Relaxed structures: Pnma LaYO3(100) on F-43m CdSe(110)

1 cell of LaYO3(100) on 2 of CdSe(110), with [001] along [001]; the film is strained by +4.2% and +1.8% in the plane and −2.2% along its normal. The learned potential PET-MAD placed the film on the substrate, for up to three pairs of terminations. DFT then relaxed up to 6 Å on each side of the interface, with the rest of the substrate held and the rest of the film rigid, and the same atoms of each slab alone.

The interface (22 Cd, 12 La, 36 O, 22 Se and 12 Y atoms), relaxed in r2SCAN+rVV10:
104
Lattice="0 6.1109 0 -8.6421 0 0 0 0 53.76" pbc="T T F"
Se -6.476 1.693 6.883
Se -2.155 1.693 6.883
Cd -8.637 0.479 7.615
Cd -4.316 0.479 7.615
Cd -6.477 3.071 9.108
Cd -2.156 3.071 9.108
Se -8.639 4.598 9.278
Se -4.318 4.598 9.278
Se -6.477 1.574 11.345
Se -2.156 1.574 11.345
Cd -8.637 0.041 11.434
Cd -4.316 0.041 11.434
Cd -6.482 3.055 13.54
Cd -2.16 3.055 13.54
Se -4.321 4.583 13.54
Se 0 4.583 13.54
Cd -4.321 0 15.7
Cd 0 0 15.7
Se -6.482 1.528 15.7
Se -2.16 1.528 15.7
Cd -6.482 3.055 17.861
Cd -2.16 3.055 17.861
Se -4.321 4.583 17.861
Se 0 4.583 17.861
Cd -4.321 0 20.021
Cd 0 0 20.021
Se -6.482 1.528 20.021
Se -2.16 1.528 20.021
Cd -6.482 3.055 22.182
Cd -2.16 3.055 22.182
Se -4.321 4.583 22.182
Se 0 4.583 22.182
Cd -4.279 0.005 24.333
Cd -0.005 0.022 24.32
Se -6.459 1.506 24.313
Se -2.147 1.56 24.369
Cd -6.445 3.07 26.437
Se -8.631 4.565 26.442
Se -4.272 4.59 26.486
Cd -2.141 3.019 26.59
Cd -8.441 0.061 28.483
Cd -4.313 0.07 28.569
Se -6.416 1.754 28.692
Se -2.077 1.618 28.835
O -8.214 5.233 30.425
O -4.38 5.234 30.517
Y -8.286 3.194 31.317
Y -4.111 3.176 31.344
La -1.874 6.023 31.458
La -6.318 0.114 31.627
O -6.188 2.467 31.734
O -1.867 3.73 31.707
O -0.222 1.285 32.45
O -3.431 1.321 32.516
O -7.823 4.34 33.108
O -4.428 4.197 33.233
O -6.199 0.689 33.996
La -1.927 2.983 34.029
Y -4.059 0.022 34.325
Y -8.351 0.033 34.355
La -6.191 3.102 34.374
O -1.874 5.413 34.477
O -3.432 1.859 35.449
O -0.36 1.868 35.447
O -7.744 4.906 36.089
O -4.672 4.927 36.099
O -6.215 2.282 36.906
La -1.896 0.114 37.002
Y -8.375 3.072 37.257
Y -4.052 3.072 37.257
La -6.207 6.03 37.508
O -1.893 3.862 37.608
O -3.43 1.217 38.413
O -0.351 1.229 38.419
O -7.756 4.27 39.07
O -4.681 4.291 39.059
O -6.212 0.803 39.874
La -1.887 2.972 39.975
Y -8.373 0.014 40.225
Y -4.053 0.016 40.224
La -6.217 3.172 40.478
O -1.893 5.335 40.578
O -3.432 1.859 41.388
O -0.36 1.868 41.386
O -7.744 4.906 42.028
O -4.672 4.927 42.038
La -1.905 0.102 42.906
O -6.218 2.364 43.029
Y -8.393 3.112 43.226
Y -4.041 3.111 43.225
La -6.213 5.977 43.519
O -1.898 3.855 43.626
O -3.53 1.133 44.226
O -0.288 1.143 44.233
O -7.733 4.446 44.986
O -4.704 4.441 44.99
O -6.216 0.703 45.885
Y -8.484 0.252 46.102
Y -3.951 0.252 46.107
La -1.892 3.231 46.073
La -6.216 2.993 46.189
O -1.896 5.495 46.463
O -8.528 2.298 46.894
O -3.895 2.296 46.895

The strained slab of Pnma LaYO3(100) alone (12 La, 36 O and 12 Y atoms), relaxed in r2SCAN+rVV10:
60
Lattice="0 6.1109 0 -8.6421 0 0 0 0 30.24" pbc="T T F"
O -8.195 5.335 6.968
O -4.223 5.336 7.009
O -6.197 2.444 7.415
La -1.872 6.042 7.696
La -6.221 0.16 7.816
Y -8.251 3.295 7.762
Y -4.143 3.291 7.772
O -1.874 3.745 7.955
O -3.391 1.388 8.89
O -0.327 1.382 8.878
O -7.809 4.211 9.624
O -4.53 4.166 9.666
O -6.191 0.788 10.266
La -1.885 2.933 10.363
Y -4.05 0.046 10.645
Y -8.337 0.05 10.655
O -1.869 5.41 10.822
La -6.195 3.146 10.961
O -3.412 1.851 11.839
O -0.34 1.86 11.837
O -7.724 4.898 12.479
O -4.652 4.919 12.488
O -6.195 2.274 13.296
La -1.876 0.106 13.392
Y -8.355 3.064 13.647
Y -4.032 3.064 13.646
La -6.187 6.022 13.898
O -1.873 3.854 13.998
O -3.41 1.209 14.802
O -0.331 1.221 14.809
O -4.661 4.283 15.449
O -7.736 4.261 15.46
O -6.192 0.795 16.264
La -1.867 2.964 16.365
Y -8.353 0.006 16.615
Y -4.033 0.008 16.614
La -6.197 3.164 16.867
O -1.873 5.327 16.968
O -3.412 1.851 17.778
O -0.34 1.86 17.776
O -7.724 4.898 18.418
O -4.652 4.919 18.427
La -1.885 0.094 19.295
O -6.198 2.356 19.419
Y -8.373 3.104 19.616
Y -4.021 3.103 19.614
La -6.193 5.968 19.909
O -1.878 3.846 20.016
O -3.51 1.125 20.616
O -0.268 1.135 20.623
O -7.713 4.437 21.376
O -4.684 4.433 21.38
O -6.197 0.695 22.275
Y -8.464 0.244 22.492
Y -3.931 0.243 22.497
La -1.872 3.223 22.463
La -6.196 2.984 22.579
O -1.876 5.487 22.853
O -8.508 2.29 23.284
O -3.875 2.288 23.285
